Relaxed structures: amorphous La55Si45 oxide

A learned potential made each cell by melting and quenching, and DFT then relaxed it at 0 K.

A cell of the glass, with its volume free (La20O64Si17), relaxed in r2SCAN+rVV10:
101
Lattice="11.3421 0 0 0 11.3421 0 0 0 11.3421" pbc="T T T"
O 3.292 6.014 0.014
O 6.181 3.431 0.494
O 10.279 9.435 0.558
O 1.535 9.792 0.675
La 2.858 0.398 0.77
O 5.723 7.159 0.799
La 9.201 0.211 0.916
O 8.644 2.532 0.976
O 10.549 6.241 1.335
O 6.286 1.085 1.474
Si 7.098 2.551 1.451
Si 3.407 5.948 1.592
Si 0.198 9.728 1.575
O 4.738 10.251 1.643
O 7.31 9.936 1.703
La 8.851 7.966 2.031
O 2.24 4.881 2.121
O 7.538 5.787 2.08
Si 6.024 6.41 2.216
Si 6.122 10.919 2.208
O 4.788 5.317 2.263
O 11.284 11.154 2.32
O 2.971 7.305 2.367
O 2.887 2.281 2.456
La 9.469 4.391 2.541
O 11.254 8.647 2.771
Si 2.023 3.519 2.997
O 7.233 2.955 3.06
O 8.446 0.64 3.253
O 0.435 3.548 3.293
O 5.984 7.439 3.465
La 0.946 6.594 3.555
O 2.727 10.972 3.728
La 3.917 8.938 3.804
O 5.817 11.113 3.765
O 9.852 6.509 3.881
La 4.919 2.236 3.975
Si 8.189 1.931 4.142
O 2.718 3.835 4.52
O 9.352 2.984 4.576
La 0.236 10.269 4.685
O 1.61 8.308 4.823
O 5.251 4.261 4.988
O 8.339 8.344 5.085
O 3.663 6.381 5.194
Si 2.743 0.247 5.254
O 1.331 1.074 5.338
Si 9.166 6.951 5.301
O 7.155 1.738 5.386
Si 3.776 4.781 5.383
La 7.207 10.483 5.521
O 9.563 11.271 5.531
O 4.075 1.044 5.659
O 8.141 5.757 5.655
O 0.686 5.386 5.758
O 5.276 9.089 5.829
La 0.291 3.009 5.89
La 6.112 6.954 5.896
O 2.541 10.302 6.235
O 10.279 7.131 6.504
La 7.969 3.685 6.866
O 3.537 4.434 6.992
La 2.398 7.706 6.983
Si 9.832 0.29 7.091
Si 11.152 5.838 7.079
O 9.981 1.89 7.332
O 6.176 5.042 7.407
O 10.253 4.55 7.5
O 11.042 10.695 7.547
O 8.327 11.287 7.755
Si 4.701 5.081 8.003
O 0.895 6.316 8.179
O 4.25 6.628 8.163
La 3.916 10.619 8.175
O 3.778 1.636 8.391
O 6.394 9.711 8.547
O 1.272 2.796 8.587
O 7.958 6.705 8.798
O 2.387 9.074 8.787
Si 7.819 10.346 8.991
O 7.621 3.096 9.102
O 9.033 9.209 9.11
Si 2.395 1.828 9.264
O 4.733 4.301 9.415
O 1.938 0.318 9.658
La 10.091 2.844 9.664
Si 8.819 7.689 9.714
La 0.338 9.964 9.671
La 2.253 4.887 9.757
La 5.582 2.013 9.937
O 10.321 7.108 10.116
O 10.483 0.778 10.444
O 7.571 11.107 10.386
La 6.838 5.41 10.462
O 4.593 11.21 10.478
O 2.9 2.486 10.691
O 0.185 4.694 10.714
O 9.041 4.914 11.028
La 5.793 9.215 11.042
Si 10.41 5.785 11.112
O 7.989 7.843 11.109

A cell of the glass, with its volume free (La20O62Si16), relaxed in r2SCAN+rVV10:
98
Lattice="11.278 0 0 0 11.278 0 0 0 11.278" pbc="T T T"
O 3.085 1.565 0.14
O 5.081 3.283 0.156
O 0.991 4.35 0.281
O 5.703 9.388 0.347
O 10.039 10.522 0.381
O 10.734 2.252 0.501
O 5.538 0.792 0.762
Si 9.618 5.614 1.011
O 7.706 2.818 1.142
O 10.245 7.05 1.315
Si 0.106 3.443 1.388
O 8.018 5.813 1.426
La 8.57 8.691 1.393
Si 5.927 10.645 1.386
La 1.131 0.473 1.56
O 7.506 10.811 1.645
La 3.37 3.999 1.672
O 10.327 4.519 2.049
O 5.521 5.489 2.2
La 1.107 7.468 2.291
O 1.195 2.825 2.373
O 3.213 8.661 2.506
O 0.354 9.694 2.518
O 2.603 5.793 2.771
Si 6.977 5.898 2.752
O 5.175 10.391 2.78
O 2.712 0.041 3.177
O 7.052 7.458 3.188
La 7.061 2.483 3.278
O 4.601 2.957 3.295
Si 3.656 10.003 3.289
O 10.462 0.443 3.609
O 9.273 9.282 3.63
Si 10.681 10.062 3.779
O 7.513 4.831 3.869
La 4.186 6.893 3.987
O 11.209 6.939 4.404
O 9.212 2.565 4.481
Si 4.38 3.028 4.906
O 3.705 9.638 4.856
Si 9.905 1.199 5.027
La 9.831 4.827 5.058
O 0.187 9.903 5.178
O 5.639 2.129 5.397
O 4.467 4.607 5.445
La 7.74 8.57 5.382
O 2.934 2.59 5.498
La 2.136 0.342 5.603
O 2.408 7.158 5.639
O 8.843 0.199 5.776
Si 0.809 6.908 5.783
O 5.682 7.364 5.842
O 11.181 1.332 6.038
O 0.628 5.281 6.173
O 8.56 6.306 6.262
O 6.367 10.057 6.427
La 6.364 5.354 6.727
O 7.45 3.168 6.991
La 4.424 9.059 6.972
La 2.482 4.43 7.111
O 0.151 7.691 7.092
O 4.028 0.174 7.173
La 6.322 0.867 7.303
La 10.462 10.371 7.27
O 9.918 4.001 7.653
O 1.587 10.286 7.675
O 8.539 8.711 7.756
Si 8.411 3.672 8.156
O 3.416 6.737 8.348
O 1.845 2.616 8.406
La 9.691 6.652 8.536
O 7.838 5.124 8.697
O 5.232 4.942 8.932
La 1.657 8.341 9.027
O 6.131 8.799 9.007
La 2.771 0.531 9.105
O 0.804 5.407 9.119
Si 7.762 9.167 9.131
O 7.855 10.768 9.338
O 10.712 0.51 9.42
La 11.139 2.967 9.377
O 10.741 9.116 9.43
O 5.037 1.365 9.539
O 8.411 2.699 9.46
Si 4.206 5.995 9.546
O 3.761 9.393 9.682
O 8.272 8.149 10.301
Si 5.085 8.701 10.277
Si 10.979 10.442 10.343
O 3.11 5.166 10.478
Si 1.505 5.558 10.561
O 4.913 7.088 10.565
O 9.608 5.109 10.776
O 1.279 10.459 10.765
La 6.973 4.473 10.879
Si 4.671 1.775 11.056
O 1.398 7.045 11.128
La 8.496 1.022 11.156

A cell of the glass, with its volume free (La20O64Si17), relaxed in r2SCAN+rVV10:
101
Lattice="11.3228 0 0 0 11.3228 0 0 0 11.3228" pbc="T T T"
O 10.523 5.092 0.084
O 4.103 7.233 0.168
Si 8.024 10.893 0.155
O 5.549 2.09 0.487
O 8.058 3.774 0.57
O 8.467 9.347 0.61
O 0.196 2.477 0.785
O 6.814 6.368 1.026
Si 0.896 1.099 1.214
O 3.526 9.617 1.237
O 11.104 7.868 1.397
O 2.502 1.142 1.471
Si 7.301 4.899 1.47
O 7.713 0.277 1.579
O 2.3 5.507 1.84
La 3.498 3.401 2.05
O 5.888 4.3 2.074
La 10.599 4.205 2.274
La 4.733 6.587 2.371
O 0.274 0.44 2.607
O 8.34 4.999 2.744
La 7.146 2.239 2.756
Si 10.721 7.65 2.927
O 9.626 2.204 3.053
La 7.873 9.832 3.348
O 9.229 7.993 3.403
La 2.44 10.091 3.42
O 1.378 3.384 3.462
O 10.97 6.147 3.522
O 6.249 7.893 3.568
Si 10.502 1.042 3.73
O 4.767 1.955 3.693
O 3.992 4.871 3.871
O 3.339 8.004 3.916
O 0.413 8.624 3.86
O 6.659 0.282 4.222
La 1.958 5.987 4.329
O 9.688 11.171 4.396
Si 5.187 0.735 4.71
La 8.078 6.276 4.683
O 4.191 10.762 4.715
O 7.235 3.276 4.898
O 0.061 1.695 5.002
Si 1.23 2.905 5.018
Si 0.367 8.819 5.534
La 5.082 8.219 5.55
O 2.555 2.257 5.655
O 7.528 8.892 5.694
O 1.203 10.185 5.731
La 4.886 3.914 5.778
O 0.758 4.234 5.822
O 6.236 6.121 6.057
O 0.801 7.393 6.113
O 10.186 9.151 6.083
O 5.309 1.337 6.242
Si 8.035 3.237 6.324
O 9.002 4.57 6.307
O 3.446 6.034 6.27
O 8.715 1.809 6.812
Si 8.714 8.793 6.79
La 10.523 0.173 6.892
O 8.876 7.229 7.208
La 11.006 5.686 7.338
O 6.829 3.541 7.402
La 3.34 1.084 7.511
O 4.9 10.279 7.693
Si 3.186 6.42 7.804
O 8.632 10.053 7.825
O 3.505 8.053 7.862
La 6.93 0.47 8.032
O 3.736 3.365 8.043
La 7.144 5.699 8.214
O 1.827 5.941 8.494
Si 4.673 8.954 8.569
O 4.393 5.758 8.747
O 6.03 8.068 8.658
O 0.283 10.343 8.884
O 0.093 1.566 8.963
O 9.471 4.717 9.079
O 5.11 1.438 9.351
Si 4.107 4.23 9.359
O 2.473 0.482 9.614
Si 0.865 0.31 9.667
O 10.899 6.912 9.65
O 7.514 2.042 9.787
O 5.671 3.994 9.903
O 4.18 9.363 10.089
Si 9.757 5.887 10.201
Si 6.049 2.453 10.297
O 8.397 6.759 10.255
La 9.67 2.59 10.386
O 9.266 0.151 10.629
O 6.633 10.647 10.624
O 3.147 4.138 10.65
La 10.67 9.073 10.73
O 1.779 8.383 10.865
La 1.614 5.973 11.031
La 6.671 8.134 10.95
La 4.219 0.262 11.249
O 0.598 0.021 11.307
Si 3.288 8.61 11.3
